Relaxed structures: K0.5Na0.5TaO3/SrTiO3 on Ba0.5Ca0.5TiO3(001)

Each layer is strained to the substrate's lattice, and an alloy is one ordered cell. In a superlattice, the layers' middles were held while the interfaces relaxed.

Bulk SrTiO3, strained in its (001) plane, started from a⁻a⁻c⁺ tilts (SrTiO3), relaxed in r2SCAN:
{"group": "Pnma", "cell": {"a": 5.525, "b": 7.806, "c": 5.525}, "sites": [["O", "4c", 0.0001, 0.25, 0.0225], ["O", "8d", 0.2498, 0.0113, 0.7498], ["Sr", "4c", 0.0001, 0.75, 0.4996], ["Ti", "4a", 0, 0, 0]]}

Bulk SrTiO3, strained in its (001) plane, started from a⁻a⁻c⁻ tilts (SrTiO3), relaxed in r2SCAN:
{"group": "C2/c", "cell": {"a": 9.559, "b": 5.525, "c": 5.525, "beta": 125.22}, "sites": [["O", "4e", 0, 0.2698, 0.25], ["O", "8f", 0.2401, 0.0096, 0.2305], ["Sr", "4e", 0, 0.2499, 0.75], ["Ti", "4d", 0.25, 0.25, 0.5]]}

A superlattice of the two layers (5 K, 6 Na, 72 O, 13 Sr, 11 Ta and 13 Ti atoms), relaxed in r2SCAN:
120
Lattice="5.525 0 0 0 5.525 0 0 -0.0001 47.308" pbc="T T T"
O 4.207 4.062 0.006
Ti 2.768 2.756 0.073
Ta 0.001 5.518 0.057
Na 0.001 2.757 2.004
O 2.714 2.761 1.994
O 0.033 5.523 2.009
K 2.766 5.522 1.96
O 1.511 1.242 4.003
O 4.301 1.536 3.972
Ta 2.758 2.759 3.972
O 1.214 3.981 4.013
O 4.011 4.274 3.974
Ta 0 5.521 4.016
O 5.515 0.005 5.988
O 2.773 2.761 5.984
Na 5.519 2.756 5.988
K 2.762 5.521 5.986
Ta 0 0 7.978
O 4.018 1.255 7.978
O 1.228 1.535 7.978
Ta 2.763 2.762 7.978
O 4.297 3.99 7.978
O 1.507 4.27 7.978
O 0 0 9.972
K 2.762 0 9.972
Na 0 2.762 9.972
O 2.763 2.762 9.972
Ta 0 0 11.967
O 1.507 1.255 11.967
O 4.297 1.535 11.967
Ta 2.763 2.762 11.967
O 1.228 3.99 11.967
O 4.018 4.27 11.967
O 0 0 13.961
K 2.763 0 13.961
Na 0 2.762 13.961
O 2.762 2.762 13.961
O 1.503 4.267 15.93
Ta 0.004 0 15.958
O 4.027 1.265 15.972
O 1.231 1.53 15.954
Ta 2.761 2.766 15.958
O 4.29 3.996 15.964
K 2.768 0.008 17.93
Na 0.026 2.786 17.919
O 2.708 2.784 17.952
O 0.033 5.485 17.952
O 4.381 1.616 19.843
Ta 0.002 0.01 19.957
O 1.616 1.166 20.021
Ta 2.778 2.765 19.957
O 1.19 3.951 20.018
O 3.927 4.379 19.983
O 5.446 0.061 21.906
O 2.869 2.726 21.907
Na 5.509 2.751 22.115
Sr 2.767 5.52 22.08
O 1.399 4.165 23.813
O 1.375 1.387 23.862
Ti 2.756 2.757 23.904
O 4.142 4.145 23.949
Ti 0.003 5.523 23.904
O 4.111 1.352 23.991
O 2.659 2.789 25.841
Sr 5.52 2.762 25.812
O 0.103 5.502 25.841
Sr 2.762 5.524 25.851
O 4.151 1.389 27.703
O 4.138 4.151 27.726
Ti 2.763 2.764 27.796
Ti 5.521 5.523 27.796
O 1.389 1.375 27.863
O 1.376 4.139 27.885
Sr 2.76 0 29.745
O 5.406 0.008 29.744
Sr 0.002 2.761 29.74
O 2.881 2.755 29.744
O 1.38 1.382 31.608
O 1.382 4.145 31.608
Ti 0 0 31.697
Ti 2.763 2.762 31.697
O 4.143 1.38 31.785
O 4.145 4.143 31.785
O 0.124 0 33.648
Sr 2.765 0 33.648
O 2.638 2.763 33.648
Sr 5.523 2.762 33.648
O 4.143 1.38 35.511
O 4.145 4.143 35.511
Ti 0 0 35.599
Ti 2.763 2.762 35.599
O 1.38 1.382 35.688
O 1.382 4.145 35.688
Sr 2.76 0 37.551
O 5.401 0 37.551
Sr 0.002 2.763 37.551
O 2.887 2.762 37.551
O 1.359 1.399 39.417
O 1.4 4.165 39.419
Ti 5.523 0 39.486
Ti 2.765 2.762 39.514
O 4.125 1.358 39.579
O 4.167 4.124 39.582
Sr 2.764 0 41.445
Sr 0.001 2.762 41.447
O 2.661 2.758 41.445
O 0.105 0.001 41.45
O 4.186 1.416 43.336
O 4.108 4.183 43.332
Ti 2.762 2.76 43.434
Ti 0.006 5.522 43.369
O 1.421 1.336 43.464
O 1.341 4.104 43.457
O 2.839 2.765 45.346
Sr 5.524 2.757 45.336
Sr 2.767 5.521 45.323
O 5.449 5.517 45.352
O 1.338 1.44 47.221
O 1.446 4.184 47.207
O 4.091 1.337 47.287
